Relaxed surfaces of MnCr3B8 (Pm)

Miller indices refer to the conventional cell with roughly a = 5.0 Å, b = 2.9 Å, c = 6.5 Å, beta = 104.8°. A slab's termination, or an adsorbate's site, needn't be the most stable one. Unless it was free, the lattice is the bulk crystal's, which may come from another functional.

A (10-1) slab (32 B, 12 Cr and 4 Mn atoms, net moment 2.3 μB), relaxed in r2SCAN with the first 24 atoms held:
48
Lattice="2.9176 0 0 0 7.1578 0 0 0 30.876" pbc="T T F"
B 1.459 5.367 11.586
B 1.459 2.054 11.729
Cr 0 3.681 11.651
B 0 1.672 12.474
Cr 1.459 0.044 12.561
B 0 5.535 12.616
B 0 4.188 13.808
B 0 0.876 13.949
Cr 1.459 2.528 13.864
B 1.459 0.513 14.702
B 1.459 4.359 14.843
Mn 0 6.013 14.779
B 1.459 3.016 16.033
Cr 0 1.33 16.097
B 1.459 6.861 16.176
B 0 6.479 16.921
Cr 1.459 4.85 17.008
B 0 3.184 17.063
Cr 1.459 0.177 18.311
B 0 1.837 18.255
B 0 5.683 18.395
B 1.459 5.319 19.148
Mn 0 3.661 19.225
B 1.459 2.008 19.29
B 1.459 4.348 7.226
Cr 0 5.884 7.346
B 1.459 0.245 7.406
B 0 3.787 7.722
B 0 0.727 8.012
Cr 1.459 2.322 8.208
Cr 1.459 4.863 9.43
B 0 6.524 9.359
B 0 3.252 9.466
B 1.459 2.863 10.247
Mn 0 1.202 10.356
B 1.459 6.699 10.398
B 1.459 0.665 20.474
Cr 0 6.127 20.522
B 1.459 4.51 20.642
B 0 4.113 21.42
B 0 0.837 21.487
Cr 1.459 2.506 21.459
Cr 1.459 5.06 22.699
B 0 6.661 22.829
B 0 3.565 23.154
Mn 0 1.489 23.541
B 1.459 7.132 23.451
B 1.459 3.018 23.669

A (10-1) slab (32 B, 12 Cr and 4 Mn atoms, net moment 2.5 μB), relaxed in r2SCAN with the first 24 atoms held:
48
Lattice="2.9176 0 0 0 7.1578 0 0 0 30.8741" pbc="T T F"
Cr 1.459 4.88 11.643
B 0 6.539 11.586
B 0 3.227 11.727
B 1.459 2.864 12.48
Mn 0 1.206 12.557
B 1.459 6.71 12.622
B 1.459 5.367 13.811
Cr 0 3.681 13.876
B 1.459 2.054 13.954
B 0 1.672 14.699
Cr 1.459 0.044 14.786
B 0 5.535 14.841
B 0 4.188 16.033
Cr 1.459 2.528 16.089
B 0 0.876 16.174
B 1.459 0.513 16.926
Mn 0 6.013 17.004
B 1.459 4.359 17.068
Cr 0 1.33 18.322
B 1.459 3.016 18.258
B 1.459 6.861 18.401
B 0 6.479 19.146
Cr 1.459 4.85 19.233
B 0 3.184 19.288
B 0 5.555 7.245
Cr 1.459 7.07 7.349
B 0 1.416 7.39
B 1.459 4.987 7.769
B 1.459 1.902 8.023
Mn 0 3.473 8.209
B 1.459 0.523 9.364
Cr 0 6.012 9.44
B 1.459 4.407 9.472
B 0 4.03 10.261
B 0 0.718 10.39
Cr 1.459 2.397 10.351
Cr 1.459 0.19 20.51
B 0 1.845 20.476
B 0 5.7 20.637
Mn 0 3.692 21.417
B 1.459 5.316 21.415
B 1.459 2.045 21.51
Cr 0 6.245 22.671
B 1.459 0.679 22.833
B 1.459 4.796 23.206
B 0 1.138 23.487
Cr 1.459 2.671 23.507
B 0 4.211 23.632

A (111) slab (80 B, 30 Cr and 10 Mn atoms), relaxed in r2SCAN with the first 48 atoms held:
120
Lattice="9.2257 0 0 -1.905 9.0363 0 0 0 24.2339" pbc="T T F"
Cr 6.438 0.402 10.344
B 8.626 0.492 10.268
Mn 8.259 2.67 10.336
B 1.222 2.762 10.258
Cr 0.872 4.92 10.344
B 3.06 5.01 10.268
Mn 2.693 7.188 10.336
B 4.882 7.28 10.258
B 4.221 0.324 10.41
B 6.047 2.582 10.411
B 7.881 4.842 10.41
B 0.482 7.1 10.411
B 3.177 1.181 11.595
B 5.01 3.438 11.597
B 6.838 5.699 11.595
B -0.555 7.956 11.597
B 7.997 1.013 11.737
Cr 0.963 1.116 11.651
B 0.605 3.272 11.738
Cr 2.79 3.356 11.666
B 2.431 5.532 11.737
Cr 4.623 5.634 11.651
B 4.266 7.79 11.738
Cr 6.45 7.874 11.666
B 6.787 0.128 12.486
B 8.626 2.376 12.496
B 1.222 4.646 12.486
B 3.06 6.894 12.496
Mn 4.598 0.036 12.564
B 4.221 2.208 12.638
Cr 6.438 2.286 12.572
B 6.047 4.466 12.638
Mn 8.259 4.554 12.564
B -1.345 6.726 12.638
Cr 0.872 6.804 12.572
B 0.482 8.984 12.638
B 1.35 0.804 13.825
B 3.177 3.065 13.823
B 5.01 5.322 13.825
B 6.838 7.583 13.823
Cr 8.355 0.722 13.894
Cr 0.963 3 13.878
Cr 2.79 5.24 13.894
Cr 4.623 7.518 13.878
B 6.171 0.637 13.966
B 7.997 2.897 13.965
B 0.605 5.156 13.966
B 2.431 7.416 13.965
B 2.396 1.794 7.239
B 4.237 4.048 7.242
B 6.056 6.312 7.239
B -1.329 8.566 7.242
Cr 4.518 1.978 7.343
Cr 6.319 4.196 7.343
Cr -1.047 6.496 7.343
Cr 0.754 8.714 7.343
B 6.602 2.121 7.376
B -0.795 4.391 7.406
B 1.036 6.64 7.376
B 2.865 8.909 7.406
B 1.058 1.01 7.775
B 2.895 3.261 7.771
B 4.718 5.528 7.775
B 6.555 7.779 7.771
B 7.88 2.955 8.009
B 2.315 7.473 8.009
B 6.036 0.719 8.068
B 0.47 5.237 8.068
Mn 8.184 0.811 8.193
Cr 0.809 3.102 8.202
Mn 2.619 5.329 8.193
Cr 4.47 7.62 8.202
B 4.984 1.579 9.379
Cr 4.611 3.766 9.446
B 6.819 3.833 9.369
B -0.581 6.097 9.379
Cr -0.954 8.284 9.446
B 1.254 8.352 9.369
B 0.609 1.381 9.47
Cr 2.766 1.488 9.454
B 2.444 3.641 9.481
B 4.269 5.899 9.47
Cr 6.427 6.006 9.454
B 6.104 8.159 9.481
Mn 4.618 1.92 14.775
B 6.781 2.012 14.752
B 4.238 4.081 14.84
Cr 6.435 4.15 14.806
B -0.613 4.272 14.765
Mn -0.947 6.438 14.775
B 1.216 6.53 14.752
B -1.328 8.599 14.84
Cr 0.87 8.668 14.806
B 3.047 8.79 14.765
B 2.403 1.808 14.859
B 6.064 6.326 14.859
Cr 6.596 0.304 16.017
Cr 8.411 2.541 16.025
Cr 1.031 4.822 16.017
Cr 2.845 7.059 16.025
B 8.745 0.425 16.173
B 1.356 2.676 16.183
B 3.18 4.943 16.173
B 5.016 7.194 16.183
B 4.546 0.083 16.548
B 6.351 2.367 16.486
B 8.206 4.601 16.548
B 0.786 6.885 16.486
B 0.79 1.266 16.847
B 2.628 3.518 16.822
B 4.45 5.784 16.847
B 6.288 8.036 16.822
Cr 2.894 1.412 16.881
Mn 4.728 3.703 16.896
Cr 6.555 5.93 16.881
Mn -0.837 8.221 16.896
B 5.002 1.588 16.992
B 6.854 3.825 17
B -0.563 6.106 16.992
B 1.289 8.343 17

A (100) slab (48 B, 18 Cr and 6 Mn atoms), relaxed in r2SCAN with the first 24 atoms held:
72
Lattice="2.9176 0 0 0 13.0957 0 0 0 28.149" pbc="T T F"
Cr 0 5.199 12.001
Cr 0 11.747 12.001
B 1.459 0.199 12.47
B 1.459 6.747 12.47
B 0 3.183 12.551
B 0 9.731 12.551
B 1.459 4.006 13.193
B 1.459 10.553 13.193
B 0 0.444 13.27
B 0 6.992 13.27
Cr 1.459 1.997 13.723
Cr 1.459 8.545 13.723
Cr 1.459 5.836 14.454
Cr 1.459 12.384 14.454
B 0 0.861 14.892
B 0 7.409 14.892
B 1.459 3.827 14.978
B 1.459 10.375 14.978
B 0 4.656 15.622
B 0 11.204 15.622
B 1.459 1.086 15.699
B 1.459 7.634 15.699
Mn 0 2.658 16.148
Mn 0 9.205 16.148
Cr 0 4 7.358
Cr 0 10.548 7.358
B 1.459 5.507 7.552
B 1.459 12.055 7.552
B 0 1.921 8.05
B 0 8.469 8.05
B 1.459 2.687 8.233
B 0 5.971 8.156
B 1.459 9.235 8.233
B 0 12.519 8.156
Cr 1.459 0.7 8.942
Cr 1.459 7.248 8.942
Cr 1.459 4.563 9.611
Cr 1.459 11.111 9.611
B 0 6.079 9.993
B 0 12.627 9.993
B 1.459 2.57 10.116
B 1.459 9.118 10.116
B 0 3.378 10.756
B 1.459 6.317 10.833
B 0 9.926 10.756
B 1.459 12.865 10.833
Mn 0 1.366 11.288
Mn 0 7.914 11.288
Cr 0 6.497 16.872
Cr 0 13.045 16.872
B 1.459 1.53 17.326
B 1.459 8.078 17.326
B 0 4.467 17.419
B 0 11.015 17.419
B 1.459 5.272 18.052
B 1.459 11.82 18.052
B 0 1.779 18.162
B 0 8.327 18.162
Cr 1.459 3.276 18.572
Cr 1.459 9.824 18.572
Cr 1.459 0.602 19.227
Cr 1.459 7.15 19.227
B 1.459 5.154 19.94
B 1.459 11.702 19.94
B 0 1.907 19.983
B 0 8.455 19.983
B 0 5.924 20.094
B 0 12.472 20.094
B 1.459 2.355 20.604
B 1.459 8.903 20.604
Mn 0 3.849 20.778
Mn 0 10.397 20.778

A (11-1) slab (80 B, 30 Cr and 10 Mn atoms), relaxed in r2SCAN with the first 48 atoms held:
120
Lattice="7.1578 0 0 2.4554 10.6364 0 0 0 25.762" pbc="T T F"
B 1.733 0.755 10.768
B 5.579 0.873 10.845
B 7.718 3.416 10.769
B 4.405 3.535 10.847
B 6.539 6.073 10.768
B 3.227 6.191 10.845
B 5.367 8.734 10.769
B 2.054 8.853 10.847
Mn 3.557 1.567 11.301
Cr 2.395 4.231 11.304
Mn 8.364 6.885 11.301
Cr 7.202 9.549 11.304
Cr 0.073 0.002 12.019
Cr 6.033 2.669 12.024
Cr 4.88 5.32 12.019
Cr 3.681 7.988 12.024
B 5.215 0.702 12.478
B 4.023 3.358 12.476
B 2.864 6.02 12.478
B 8.83 8.676 12.476
B 1.904 0.82 12.556
B 7.886 3.476 12.554
B 6.71 6.139 12.556
B 5.535 8.795 12.554
B 0.561 1.815 13.208
B 6.539 4.473 13.208
B 5.367 7.133 13.208
B 4.188 9.791 13.208
B 4.405 1.934 13.287
B 3.227 4.591 13.285
B 2.054 7.253 13.287
B 8.034 9.909 13.285
Cr 2.395 2.63 13.743
Mn 8.364 5.284 13.74
Cr 7.202 7.948 13.743
Mn 6.013 10.603 13.74
Cr 6.033 1.069 14.464
Cr 4.88 3.719 14.458
Cr 3.681 6.387 14.464
Cr 2.528 9.038 14.458
B 4.023 1.757 14.915
B 2.864 4.42 14.917
B 1.672 7.075 14.915
B 7.671 9.738 14.917
B 0.728 1.876 14.993
B 6.71 4.538 14.995
B 5.535 7.194 14.993
B 4.359 9.856 14.995
Cr 1.157 0.498 7.387
Cr 7.144 3.157 7.378
Cr 5.963 5.817 7.387
Cr 4.793 8.476 7.378
B 6.339 1.216 7.576
B 5.193 3.885 7.559
B 3.988 6.534 7.576
B 2.842 9.203 7.559
B 3.073 1.358 8.062
B 1.894 4.006 8.062
B 7.879 6.676 8.062
B 6.7 9.325 8.062
B 1.771 2.364 8.235
B 5.341 2.366 8.192
B 4.163 5.015 8.176
B 7.747 5.023 8.247
B 2.989 7.684 8.192
B 6.578 7.683 8.235
B 5.396 10.342 8.247
B 8.969 10.333 8.176
Cr 4.751 0.5 8.955
Mn 3.576 3.18 8.955
Cr 2.399 5.818 8.955
Mn 8.382 8.498 8.955
Cr 7.206 1.595 9.616
Cr 6.02 4.251 9.624
Cr 4.855 6.913 9.616
Cr 3.669 9.569 9.624
B 5.238 2.314 10.011
B 4.061 4.971 10.009
B 2.886 7.632 10.011
B 8.868 10.29 10.009
B 1.88 2.412 10.124
B 7.853 5.056 10.121
B 6.686 7.73 10.124
B 5.502 10.375 10.121
B 0.587 0.225 15.633
B 6.575 2.889 15.638
B 5.394 5.544 15.633
B 4.224 8.207 15.638
B 3.188 2.973 15.747
B 7.995 8.292 15.747
B 4.36 0.314 15.759
B 2.009 5.632 15.759
Mn 1.243 3.698 16.113
Mn 6.049 9.016 16.113
Cr 2.411 1.041 16.167
Cr 7.217 6.359 16.167
Cr 4.873 2.126 16.806
Cr 3.676 4.787 16.803
Cr 2.522 7.445 16.806
Cr 8.483 10.105 16.803
B 0.697 0.273 17.506
B 6.688 2.933 17.531
B 5.504 5.592 17.506
B 4.337 8.251 17.531
B 4.303 0.289 17.639
B 3.089 2.924 17.564
B 1.952 5.607 17.639
B 7.896 8.243 17.564
B 6.55 1.282 17.692
B 5.396 3.953 17.689
B 4.199 6.6 17.692
B 3.044 9.271 17.689
B 3.274 1.425 18.193
B 2.077 4.064 18.187
B 8.08 6.743 18.193
B 6.884 9.382 18.187
Mn 1.303 2.126 18.368
Cr 7.293 4.796 18.378
Mn 6.11 7.444 18.368
Cr 4.942 10.115 18.378
